Relaxed structures from a DFT study of interstitial H in amorphous Ga-Zn oxide (Ga:Zn = 2:1)

They can include metastable forms and reference structures, such as a clean host or a free molecule. Learned potentials proposed many of the starting structures, and made any amorphous part.

A periodic cell (Ga48HO96Zn24, charge -1), relaxed in r2SCAN:
169
Lattice="12.9038 0 0 0 12.9038 0 0 0 12.9038" pbc="T T T"
O 10.967 2.638 0.045
Ga 5.637 2.694 0.146
O 6.684 6.239 0.089
O 9.048 0.183 0.164
Zn 2.522 4.666 0.232
Ga 9.219 3.225 0.338
O 9.442 5.064 0.28
Ga 12.219 10.904 0.333
O 5.826 0.711 0.38
O 0.883 3.594 0.522
Ga 4.773 9.292 0.504
O 4.326 11.048 0.568
O 3.794 3.053 0.734
O 1.788 0.731 1.037
O 9.085 10.354 1.111
O 11.548 12.526 1.124
O 11.948 6.038 1.334
O 6.403 8.905 1.344
O 11.674 9.433 1.321
Ga 9.741 12.011 1.499
Ga 1.883 7.647 1.591
O 3.658 8.31 1.634
Ga 5.225 12.271 1.585
Ga 7.007 7.123 1.716
O 8.831 7.215 1.671
O 2.006 5.824 1.815
O 6.004 3.167 1.948
Ga 10.161 5.954 1.879
Zn 12.848 0.927 1.983
O 9.008 2.574 2.031
Zn 0.237 4.573 2.107
Ga 7.65 10.009 2.101
O 6.8 11.679 2.374
Ga 4.213 3.308 2.513
Ga 2.504 0.56 2.736
O 12.416 2.624 2.891
O 1.003 8.553 2.941
Ga 7.517 2.949 2.994
Ga 12.123 9.074 3.028
O 4.038 12.474 2.999
O 5.935 6.893 3.157
Zn 10.469 2.733 3.335
O 10.326 4.823 3.299
Ga 4.53 8.06 3.303
O 9.378 12.202 3.282
O 0.904 12.869 3.413
O 3.097 2.188 3.474
O 4.158 4.672 3.658
O 10.958 7.766 3.683
O 8.046 9.347 3.807
Ga 7.668 12.608 3.792
O 7.069 1.405 3.942
Zn 2.455 5.568 3.865
O 7.606 4.487 3.957
O 5.039 9.705 4.002
O 0.636 4.805 4.064
O 11.945 10.597 4.109
O 3.134 7.401 4.293
Zn 5.852 5.265 4.377
Zn 3.769 11.181 4.532
H 10.132 1.925 4.603
Ga 0.155 3.071 4.594
Ga 9.437 8.254 4.617
Zn 12.199 6.32 4.685
O 1.883 10.617 4.739
Ga 9.262 5.099 4.831
Ga 1.759 8.715 4.822
Zn 10.23 11.152 4.765
Ga 0.391 11.73 4.753
Ga 6.62 9.889 4.938
O 8.483 6.785 5.063
O 7.12 11.628 5.272
O 1.299 1.837 5.424
Ga 3.024 2.413 5.38
O 0.589 7.459 5.43
Zn 6.193 1.833 5.579
O 4.322 1.287 5.912
O 10.896 5.612 5.858
O 9.813 9.467 5.978
O 5.232 6.172 6.097
O 9.568 12.32 6.111
O 12.184 3.004 6.215
O 6.216 3.615 6.211
O 2.993 4.06 6.185
O 12.517 12.61 6.226
O 9.179 3.771 6.252
Zn 7.021 6.911 6.298
Zn 3.654 7.179 6.394
O 6.585 8.803 6.4
O 4.361 11.386 6.44
O 2.807 8.886 6.459
Ga 10.915 4.116 6.919
Ga 0.221 1.404 6.964
Ga 7.928 12.279 7.005
O 6.661 0.71 7.121
Zn 4.793 4.499 7.089
Ga 4.891 0.088 7.213
Ga 7.669 3.928 7.246
Zn 0.65 7.411 7.396
O 12.55 9.064 7.441
Ga 10.819 12.646 7.401
Ga 10.792 9.436 7.522
Ga 3.311 10.263 7.489
O 2.344 6.501 7.634
O 7.556 5.721 7.741
Ga 2.298 4.724 7.806
O 11.505 1.307 8.056
Ga 6.331 9.377 8.092
O 7.031 11.067 8.188
O 1.455 1.245 8.336
O 2.054 11.15 8.447
O 11.193 11.114 8.4
O 9.001 0.065 8.496
O 0.794 4.111 8.559
Zn 0.333 10.438 8.581
O 4.575 9.388 8.678
O 3.84 4.163 8.752
O 10.857 4.286 8.761
O 4.396 0.158 8.931
O 7.738 3.12 8.864
O 12.525 6.719 9.01
O 10.205 8.58 9.123
O 7.257 8.214 9.239
Zn 2.482 12.813 9.32
Ga 8.269 1.461 9.386
Ga 7.168 6.302 9.4
Ga 12.415 4.979 9.539
Zn 1.455 2.585 9.667
Ga 11.311 1.646 9.829
Zn 9.243 4.07 9.857
Ga 11.782 8.049 10.01
Ga 7.165 11.557 10.007
O 5.618 5.85 10.176
Ga 8.715 8.88 10.224
O 0.221 9.298 10.222
Zn 10.55 11.396 10.304
O 9.637 2.217 10.438
O 8.709 10.691 10.413
O 8.522 5.705 10.52
Ga 4.516 9.701 10.513
O 7.144 0.464 10.585
Zn 4.772 0.997 10.579
O 12.579 2.723 10.57
Ga 4.078 4.127 10.583
O 11.489 0.106 10.782
O 5.772 10.912 10.921
O 2.475 3.249 11.105
O 5.224 2.763 11.227
O 2.897 10.064 11.205
O 2.979 0.364 11.266
O 12.476 5.199 11.432
O 11.226 7.651 11.724
Ga 1.293 9.339 11.681
Ga 5.243 6.54 11.813
O 4.899 8.351 11.818
O 8.616 8.155 11.893
O 11.038 10.528 11.924
O 3.818 5.421 11.961
Ga 12.44 3.509 12.219
Ga 8.47 6.355 12.255
Ga 7.499 0.801 12.41
Zn 10.837 0.756 12.415
Zn 2.72 11.759 12.426
Zn 2.437 1.9 12.533
O 7.594 2.659 12.524
Ga 12.461 6.68 12.594
O 1.131 7.761 12.751
Zn 10.127 9.06 12.874
O 1.072 10.763 12.869

A periodic cell (Ga48HO96Zn24, charge -1), relaxed in HSE06:
169
Lattice="12.9038 0 0 0 12.9038 0 0 0 12.9038" pbc="T T T"
O 10.95 2.651 0.031
O 6.683 6.25 0.079
O 9.04 0.185 0.179
Ga 5.633 2.68 0.155
Zn 2.521 4.66 0.235
Ga 9.204 3.225 0.338
O 9.419 5.062 0.272
Ga 12.223 10.914 0.329
O 5.829 0.702 0.384
O 0.859 3.618 0.518
Ga 4.781 9.287 0.501
O 4.343 11.043 0.557
O 3.793 3.049 0.743
O 1.774 0.756 1.066
O 9.079 10.359 1.113
O 11.545 12.528 1.123
O 11.926 6.032 1.318
O 6.408 8.911 1.343
O 11.675 9.464 1.334
Ga 9.744 12.007 1.499
Ga 1.882 7.662 1.588
O 3.654 8.327 1.633
Ga 5.228 12.262 1.586
Ga 7.007 7.13 1.703
O 8.826 7.207 1.675
O 2.001 5.842 1.802
Ga 10.142 5.937 1.86
Zn 12.85 0.92 2.008
O 8.993 2.588 2.029
O 5.997 3.147 1.955
Zn 0.221 4.581 2.106
Ga 7.652 10.012 2.107
O 6.797 11.675 2.381
Ga 4.213 3.294 2.518
Ga 2.508 0.56 2.745
O 12.397 2.614 2.916
O 1 8.555 2.94
Ga 7.511 2.946 3.004
Ga 12.128 9.092 3.033
O 4.032 12.46 2.986
O 5.922 6.896 3.128
Zn 10.455 2.729 3.335
O 10.301 4.829 3.288
Ga 4.531 8.069 3.295
O 9.373 12.195 3.277
O 0.917 12.872 3.436
O 3.118 2.172 3.49
O 4.145 4.666 3.646
O 10.97 7.792 3.697
Zn 2.452 5.582 3.83
O 8.052 9.345 3.806
Ga 7.669 12.605 3.793
O 7.073 1.399 3.945
O 7.589 4.48 3.968
O 5.051 9.699 4.008
O 0.633 4.805 4.052
O 11.951 10.609 4.114
O 3.138 7.409 4.282
Zn 5.836 5.28 4.355
Zn 3.772 11.17 4.533
H 10.059 1.947 4.619
Ga 0.152 3.084 4.602
Ga 9.442 8.253 4.622
Zn 12.2 6.343 4.687
O 1.883 10.611 4.742
Ga 9.254 5.102 4.825
Ga 1.767 8.714 4.824
Zn 10.229 11.154 4.765
Ga 0.398 11.728 4.762
Ga 6.631 9.884 4.939
O 8.486 6.788 5.064
O 7.138 11.617 5.27
O 1.297 1.862 5.434
Ga 3.025 2.41 5.392
O 0.604 7.46 5.434
Zn 6.194 1.822 5.585
O 10.899 5.606 5.841
O 4.32 1.282 5.915
O 9.824 9.462 5.98
O 5.239 6.169 6.084
O 9.575 12.313 6.122
O 12.176 3.003 6.216
O 6.217 3.592 6.237
O 3.003 4.046 6.212
O 12.527 12.614 6.231
O 9.177 3.792 6.255
Zn 7.026 6.912 6.305
Zn 3.656 7.173 6.387
O 6.594 8.807 6.404
O 4.359 11.387 6.445
O 2.826 8.889 6.451
Ga 10.912 4.124 6.909
Ga 0.218 1.405 6.963
Ga 7.935 12.275 7.009
O 6.659 0.688 7.114
Zn 4.798 4.496 7.088
Ga 4.891 0.087 7.211
Ga 7.67 3.926 7.247
Zn 0.66 7.415 7.398
O 12.552 9.067 7.441
Ga 10.822 12.647 7.404
Ga 10.799 9.441 7.522
Ga 3.323 10.256 7.489
O 2.355 6.502 7.637
O 7.544 5.715 7.745
Ga 2.313 4.731 7.822
O 11.507 1.302 8.06
Ga 6.344 9.379 8.094
O 7.048 11.062 8.195
O 1.441 1.252 8.342
O 2.068 11.136 8.45
O 11.197 11.115 8.396
O 9.003 0.069 8.493
O 0.806 4.133 8.575
Zn 0.341 10.433 8.581
O 10.865 4.304 8.747
O 4.589 9.384 8.675
O 3.846 4.178 8.77
O 4.388 0.184 8.92
O 7.754 3.108 8.854
O 12.523 6.73 9.009
O 10.213 8.588 9.122
O 7.273 8.216 9.233
Zn 2.481 12.816 9.296
Ga 8.278 1.457 9.393
Ga 7.172 6.308 9.399
Ga 12.413 4.995 9.531
Zn 1.433 2.597 9.672
Ga 11.31 1.64 9.831
Zn 9.249 4.07 9.835
Ga 11.785 8.056 10.007
Ga 7.172 11.551 10.011
O 5.625 5.874 10.171
Ga 8.723 8.877 10.221
O 0.225 9.296 10.221
Zn 10.552 11.395 10.304
O 9.642 2.22 10.429
O 8.71 10.683 10.417
O 8.519 5.7 10.513
Ga 4.523 9.681 10.508
O 7.164 0.452 10.592
Zn 4.754 0.996 10.581
O 12.569 2.717 10.578
Ga 4.065 4.11 10.596
O 11.474 0.111 10.79
O 5.77 10.9 10.898
O 2.474 3.23 11.114
O 5.216 2.755 11.24
O 2.904 10.028 11.204
O 2.973 0.35 11.268
O 12.465 5.203 11.422
O 11.243 7.662 11.72
Ga 1.29 9.33 11.677
Ga 5.24 6.536 11.805
O 4.906 8.346 11.822
O 8.635 8.143 11.883
O 11.046 10.53 11.925
O 3.823 5.413 11.957
Ga 12.425 3.518 12.213
Ga 8.46 6.351 12.24
Ga 7.497 0.797 12.414
Zn 10.824 0.762 12.424
Zn 2.741 11.722 12.396
Zn 2.441 1.879 12.54
O 7.585 2.649 12.53
Ga 12.459 6.677 12.589
O 1.123 7.764 12.754
O 1.069 10.763 12.848
Zn 10.132 9.071 12.875

A periodic cell (Ga48HO96Zn24, charge -1), relaxed in r2SCAN:
169
Lattice="12.9038 0 0 0 12.9038 0 0 0 12.9038" pbc="T T T"
O 6.705 6.36 0.043
Zn 10.057 9.066 0.016
Ga 5.639 2.839 0.062
O 9.034 0.234 0.243
O 10.935 2.682 0.225
Zn 2.551 4.59 0.241
Ga 9.141 3.264 0.287
O 9.418 5.094 0.3
Ga 12.163 10.865 0.335
O 5.866 0.829 0.478
Ga 4.78 9.356 0.493
O 0.838 3.628 0.643
O 4.321 11.113 0.617
O 3.801 2.945 0.779
O 1.787 0.664 1.031
O 11.507 12.482 1.145
O 9.066 10.395 1.167
O 11.943 6.1 1.322
O 6.407 8.992 1.34
O 11.645 9.398 1.343
O 6.073 3.892 1.513
Ga 1.901 7.699 1.582
O 3.657 8.382 1.634
Ga 9.683 12.053 1.599
Ga 5.284 12.305 1.608
Ga 7.012 7.209 1.682
O 8.844 7.296 1.676
O 2.044 5.876 1.812
Ga 10.163 6.055 1.87
Zn 12.854 0.72 2.039
O 8.829 2.617 2.045
Zn 0.343 4.803 2.104
Ga 7.62 10.101 2.178
Ga 4.283 3.326 2.53
O 6.825 11.768 2.473
Ga 2.529 0.628 2.737
Zn 10.564 2.95 2.742
Ga 7.271 3.261 2.756
O 1.007 8.547 2.965
Ga 12.129 9.077 3.047
O 4.119 12.622 3.04
O 12.236 2.271 3.098
O 5.957 6.967 3.139
O 10.278 4.834 3.238
H 5.491 1.318 3.33
Ga 4.54 8.117 3.29
O 2.917 2.311 3.439
O 5.693 2.266 3.396
O 9.373 12.265 3.376
O 0.999 12.802 3.459
O 4.15 4.729 3.63
O 10.975 7.74 3.702
O 8.029 9.286 3.812
Zn 2.455 5.574 3.905
O 7.559 4.542 3.988
O 0.61 4.714 4.032
O 5.055 9.746 4.012
Ga 7.669 12.831 4.027
O 11.964 10.592 4.14
O 3.184 7.412 4.307
Zn 5.806 5.366 4.352
Zn 3.809 11.24 4.535
Ga 0.18 2.974 4.598
Ga 9.434 8.252 4.615
Zn 12.206 6.33 4.732
Ga 9.255 5.078 4.828
Ga 1.806 8.687 4.847
O 1.939 10.583 4.783
Zn 10.221 11.166 4.787
Ga 0.438 11.686 4.805
Ga 6.633 9.846 4.979
O 8.524 6.769 5.114
Ga 3.076 2.371 5.344
Zn 6.432 1.669 5.42
O 0.69 7.354 5.433
O 7.26 11.493 5.379
O 1.339 1.814 5.503
O 4.408 1.251 5.821
O 10.909 5.531 5.829
O 9.835 9.463 5.975
O 5.251 6.086 6.139
O 12.111 2.872 6.167
O 6.264 3.42 6.219
O 9.21 3.673 6.176
O 3.009 4.017 6.175
O 9.631 12.35 6.167
Zn 7.042 6.845 6.335
O 12.577 12.566 6.286
Zn 3.698 7.138 6.437
O 6.524 8.717 6.418
O 4.389 11.388 6.443
O 2.807 8.832 6.524
Ga 10.927 4.046 6.907
Ga 0.262 1.363 7.014
Zn 4.829 4.336 7.034
Ga 7.968 12.213 7.053
Ga 4.938 0.116 7.186
O 6.721 0.666 7.161
Ga 7.702 3.81 7.216
Zn 0.726 7.414 7.418
O 12.593 9.052 7.382
Ga 10.832 9.417 7.507
Ga 3.34 10.259 7.477
Ga 10.863 12.616 7.466
O 7.589 5.61 7.737
O 2.378 6.446 7.667
Ga 2.323 4.666 7.804
O 11.554 1.273 8.128
Ga 6.337 9.33 8.108
O 7.068 10.999 8.244
O 1.461 1.242 8.42
O 2.082 11.137 8.445
O 11.24 11.071 8.438
O 0.807 4.077 8.59
Zn 0.362 10.422 8.556
O 9.055 12.894 8.58
O 3.855 4.093 8.741
O 10.896 4.262 8.747
O 4.584 9.394 8.703
O 4.414 0.166 8.903
O 7.842 3.054 8.856
O 12.549 6.728 9.012
O 10.225 8.556 9.094
O 7.279 8.144 9.222
Zn 2.516 12.789 9.329
Ga 8.328 1.408 9.442
Ga 7.164 6.229 9.379
Ga 12.436 4.996 9.535
Zn 1.465 2.583 9.751
Zn 9.286 4.039 9.845
Ga 11.363 1.592 9.902
Ga 11.79 8.056 10.015
Ga 7.167 11.524 10.048
O 5.598 5.845 10.172
Ga 8.731 8.849 10.191
O 0.251 9.284 10.199
Zn 10.534 11.374 10.327
Zn 4.804 0.999 10.544
O 9.695 2.2 10.501
O 8.519 5.655 10.511
Ga 4.489 9.745 10.523
O 8.705 10.649 10.455
O 7.159 0.437 10.622
Ga 4.08 4.159 10.568
O 12.612 2.64 10.71
O 11.472 0.063 10.88
O 5.754 10.935 10.972
O 5.218 2.779 11.171
O 2.471 3.299 11.186
O 2.887 10.129 11.244
O 3.018 0.365 11.272
O 12.482 5.175 11.443
O 11.214 7.622 11.702
Ga 1.287 9.377 11.68
Ga 5.237 6.574 11.808
O 4.857 8.38 11.82
O 8.636 8.149 11.868
O 11.037 10.435 11.904
O 3.859 5.403 12.003
Ga 8.468 6.36 12.217
Ga 12.433 3.513 12.302
Ga 7.486 0.81 12.446
O 7.615 2.665 12.4
Zn 10.808 0.782 12.481
Zn 2.494 1.85 12.542
Zn 2.677 11.809 12.506
Ga 12.477 6.7 12.566
O 1.135 7.788 12.747
O 1.027 10.774 12.888

A periodic cell (Ga48HO96Zn24, charge -1), relaxed in HSE06:
169
Lattice="12.9038 0 0 0 12.9038 0 0 0 12.9038" pbc="T T T"
O 6.701 6.365 0.038
Zn 10.064 9.079 0.012
Ga 5.64 2.822 0.071
O 10.925 2.683 0.208
Zn 2.552 4.582 0.235
O 9.03 0.231 0.253
Ga 9.137 3.25 0.296
O 9.399 5.081 0.291
Ga 12.172 10.874 0.335
O 5.868 0.816 0.477
Ga 4.787 9.35 0.493
O 0.821 3.648 0.63
O 4.338 11.106 0.606
O 3.802 2.941 0.785
O 1.766 0.686 1.057
O 11.508 12.483 1.146
O 9.061 10.394 1.171
O 11.921 6.095 1.306
O 6.41 8.992 1.341
O 11.649 9.426 1.355
O 6.074 3.877 1.512
Ga 1.898 7.711 1.581
O 3.653 8.395 1.634
Ga 9.688 12.046 1.596
Ga 5.283 12.299 1.61
Ga 7.01 7.211 1.674
O 8.836 7.275 1.679
O 2.037 5.89 1.802
Ga 10.143 6.025 1.844
Zn 12.848 0.724 2.062
O 8.822 2.62 2.053
Zn 0.338 4.817 2.094
Ga 7.621 10.099 2.182
Ga 4.283 3.307 2.535
O 6.819 11.758 2.473
Ga 2.525 0.624 2.744
Zn 10.541 2.944 2.786
Ga 7.266 3.262 2.762
O 1.004 8.548 2.964
O 4.107 12.605 3.027
O 12.216 2.271 3.123
O 5.943 6.97 3.117
Ga 12.133 9.094 3.053
O 10.258 4.836 3.232
H 5.512 1.312 3.34
Ga 4.538 8.123 3.285
O 5.697 2.259 3.386
O 9.369 12.26 3.367
O 2.93 2.295 3.452
O 1.001 12.808 3.478
O 4.141 4.718 3.617
O 10.985 7.769 3.722
O 8.032 9.285 3.812
Zn 2.456 5.583 3.868
O 7.551 4.54 3.993
O 0.609 4.714 4.021
O 5.062 9.738 4.021
Ga 7.671 12.823 4.024
O 11.968 10.605 4.144
Zn 5.793 5.375 4.333
O 3.182 7.418 4.296
Zn 3.808 11.229 4.539
Ga 0.174 2.987 4.604
Ga 9.439 8.258 4.623
Zn 12.203 6.354 4.734
Ga 9.248 5.09 4.824
Ga 1.81 8.688 4.849
O 1.934 10.579 4.782
Zn 10.223 11.178 4.79
Ga 0.44 11.688 4.812
Ga 6.642 9.841 4.981
O 8.527 6.777 5.116
Zn 6.428 1.669 5.434
Ga 3.073 2.37 5.353
O 0.692 7.366 5.437
O 7.268 11.484 5.378
O 1.333 1.836 5.51
O 4.402 1.251 5.826
O 10.908 5.531 5.814
O 9.844 9.465 5.979
O 5.259 6.088 6.125
O 12.111 2.883 6.174
O 6.269 3.411 6.242
O 9.21 3.69 6.173
O 3.019 4.004 6.199
O 9.63 12.357 6.17
Zn 7.047 6.849 6.342
O 12.581 12.57 6.289
Zn 3.699 7.136 6.431
O 6.536 8.723 6.425
O 2.827 8.839 6.512
O 4.381 11.393 6.451
Ga 10.924 4.058 6.898
Ga 0.254 1.365 7.013
Zn 4.834 4.342 7.034
Ga 7.968 12.212 7.051
Ga 4.933 0.118 7.184
O 6.715 0.649 7.16
Ga 7.708 3.813 7.217
Zn 0.73 7.416 7.419
O 12.591 9.053 7.392
Ga 10.835 9.423 7.509
Ga 3.349 10.254 7.481
Ga 10.856 12.621 7.47
O 7.582 5.607 7.743
O 2.386 6.448 7.665
Ga 2.336 4.674 7.817
O 11.549 1.273 8.128
Ga 6.349 9.332 8.111
O 7.084 10.995 8.248
O 1.439 1.248 8.426
O 11.239 11.076 8.431
O 2.093 11.124 8.45
O 0.822 4.1 8.607
Zn 0.366 10.42 8.559
O 9.053 12.896 8.574
O 10.902 4.283 8.734
O 4.597 9.39 8.701
O 7.859 3.043 8.844
O 3.861 4.111 8.756
O 4.399 0.2 8.893
O 12.55 6.734 9.011
O 10.231 8.564 9.094
O 7.294 8.146 9.218
Zn 2.511 12.796 9.305
Ga 8.336 1.403 9.447
Ga 7.17 6.234 9.381
Ga 12.435 5.008 9.53
Zn 1.446 2.595 9.755
Zn 9.292 4.038 9.828
Ga 11.362 1.588 9.9
Ga 11.796 8.062 10.007
Ga 7.179 11.518 10.048
O 5.608 5.862 10.17
Ga 8.74 8.843 10.192
O 0.254 9.283 10.2
Zn 10.54 11.369 10.326
Zn 4.781 1.001 10.547
O 9.699 2.202 10.49
O 8.516 5.649 10.508
Ga 4.499 9.724 10.521
O 8.709 10.639 10.457
O 7.181 0.424 10.627
Ga 4.073 4.145 10.578
O 12.601 2.636 10.714
O 11.46 0.067 10.879
O 5.758 10.921 10.948
O 5.217 2.775 11.183
O 2.475 3.28 11.193
O 2.897 10.091 11.245
O 3.009 0.355 11.275
O 12.47 5.177 11.434
O 11.234 7.635 11.694
Ga 1.286 9.366 11.677
Ga 5.235 6.569 11.801
O 4.867 8.374 11.826
O 8.656 8.133 11.862
O 11.047 10.444 11.91
O 3.856 5.402 11.99
Ga 8.456 6.35 12.209
Ga 12.418 3.519 12.295
Ga 7.486 0.802 12.447
O 7.616 2.65 12.411
Zn 10.8 0.778 12.484
Zn 2.698 11.773 12.475
Zn 2.491 1.833 12.553
Ga 12.474 6.697 12.56
O 1.127 7.788 12.75
O 1.029 10.772 12.868

A periodic cell (Ga48HO96Zn24, charge -1), relaxed in r2SCAN:
169
Lattice="12.9038 0 0 0 12.9038 0 0 0 12.9038" pbc="T T T"
O 10.97 2.622 0.029
Zn 10.097 9.081 0.006
O 6.693 6.246 0.091
O 9.043 0.192 0.18
Ga 5.634 2.632 0.169
Zn 2.543 4.673 0.226
O 9.464 5.048 0.239
O 5.783 0.665 0.305
Ga 9.211 3.209 0.3
Ga 12.189 10.903 0.332
O 0.898 3.594 0.508
Ga 4.792 9.299 0.507
O 4.298 11.041 0.58
O 3.82 3.073 0.742
O 1.772 0.743 1.042
O 11.538 12.531 1.111
O 9.142 10.374 1.222
O 11.957 6.021 1.326
O 6.431 8.917 1.327
O 11.703 9.398 1.301
O 8.857 7.184 1.643
Ga 1.885 7.651 1.577
O 3.665 8.294 1.618
Ga 9.694 12.076 1.582
Ga 5.263 12.234 1.617
Ga 7.029 7.157 1.713
O 2.015 5.826 1.806
Ga 10.166 5.907 1.846
Zn 12.834 0.906 1.969
O 9.021 2.661 2.023
O 5.994 2.932 2.052
Zn 0.281 4.591 2.098
Ga 7.609 10.115 2.112
O 6.785 11.691 2.394
Ga 4.217 3.272 2.533
Ga 2.486 0.555 2.737
O 12.458 2.629 2.894
O 1.009 8.541 2.941
Ga 12.128 9.069 3.02
O 4.013 12.48 2.996
Ga 7.542 2.924 3.062
O 5.954 6.916 3.157
Zn 10.548 2.801 3.27
O 10.372 4.834 3.318
Ga 4.519 8.047 3.288
O 9.522 12.296 3.367
O 0.88 12.883 3.43
O 3.04 2.204 3.474
O 4.183 4.67 3.638
O 10.96 7.78 3.709
O 8.045 9.345 3.798
O 7.626 4.549 3.906
Zn 2.48 5.565 3.86
O 5 9.689 4.007
O 0.659 4.814 4.067
O 11.941 10.557 4.139
O 7.568 1.462 4.219
O 3.135 7.391 4.297
Ga 9.451 0.998 4.403
Zn 5.867 5.278 4.369
Zn 3.76 11.202 4.52
H 7.201 12.074 4.51
Ga 0.214 3.078 4.591
Ga 9.425 8.272 4.604
Zn 12.197 6.327 4.686
O 1.872 10.618 4.744
Zn 10.16 11.066 4.731
Ga 0.369 11.716 4.746
Ga 9.262 5.126 4.823
Ga 1.76 8.713 4.822
Ga 6.597 9.828 4.893
O 8.497 6.806 5.095
O 7.066 11.569 5.337
Ga 3.052 2.423 5.377
O 0.593 7.454 5.436
O 1.324 1.854 5.467
Zn 6.27 1.797 5.551
O 4.381 1.309 5.86
O 10.895 5.619 5.868
O 9.769 9.526 5.982
O 9.535 12.576 5.964
O 12.117 2.955 6.135
O 5.233 6.167 6.101
O 6.227 3.611 6.18
O 9.193 3.736 6.2
O 3.009 4.07 6.18
O 12.471 12.633 6.201
Zn 7.016 6.905 6.308
Zn 3.656 7.179 6.398
O 6.575 8.795 6.393
O 4.326 11.425 6.438
O 2.808 8.886 6.458
Ga 10.921 4.112 6.904
Ga 0.213 1.405 6.962
Ga 7.891 12.32 6.997
Zn 4.812 4.482 7.084
Ga 4.856 0.124 7.216
O 6.634 0.728 7.174
Ga 7.681 3.92 7.212
Zn 0.64 7.398 7.396
O 12.526 9.056 7.428
Ga 10.799 12.685 7.376
Ga 10.774 9.44 7.52
Ga 3.306 10.274 7.477
O 2.346 6.506 7.646
O 7.585 5.708 7.733
Ga 2.314 4.728 7.807
O 11.494 1.337 8.046
Ga 6.331 9.378 8.082
O 7.055 11.064 8.171
O 1.428 1.228 8.346
O 11.135 11.133 8.343
O 9.024 0.075 8.422
O 2.037 11.151 8.431
O 0.792 4.099 8.521
Zn 0.34 10.401 8.569
O 3.852 4.157 8.75
O 10.862 4.275 8.742
O 4.576 9.404 8.668
O 7.764 3.112 8.829
O 4.357 0.19 8.931
O 12.515 6.706 9.004
O 10.198 8.58 9.116
O 7.261 8.213 9.225
Zn 2.452 12.796 9.341
Ga 8.277 1.452 9.368
Ga 7.181 6.299 9.39
Ga 12.423 4.96 9.532
Zn 1.464 2.585 9.658
Ga 11.315 1.657 9.828
Zn 9.243 4.075 9.841
Ga 11.766 8.029 10.012
Ga 7.15 11.546 10.001
O 5.634 5.851 10.17
Ga 8.711 8.881 10.224
O 0.199 9.29 10.213
Zn 10.552 11.384 10.29
O 9.634 2.216 10.426
O 8.703 10.694 10.399
O 8.536 5.714 10.514
Ga 4.498 9.697 10.509
O 7.186 0.447 10.564
Zn 4.731 0.992 10.604
O 12.581 2.743 10.556
Ga 4.094 4.117 10.585
O 11.479 0.102 10.758
O 5.746 10.924 10.903
O 2.483 3.244 11.097
O 5.223 2.749 11.236
O 2.873 10.068 11.178
O 2.94 0.357 11.274
O 12.484 5.2 11.425
O 11.206 7.639 11.722
Ga 1.273 9.348 11.675
Ga 5.255 6.545 11.809
O 4.898 8.356 11.813
O 3.827 5.427 11.944
O 8.609 8.17 11.896
O 11.022 10.512 11.911
Ga 12.441 3.511 12.218
Ga 8.48 6.364 12.256
Zn 10.832 0.723 12.41
Ga 7.483 0.766 12.412
Zn 2.721 11.749 12.444
Zn 2.423 1.909 12.54
O 7.573 2.634 12.535
Ga 12.456 6.684 12.587
O 1.127 7.763 12.741
O 1.046 10.775 12.852
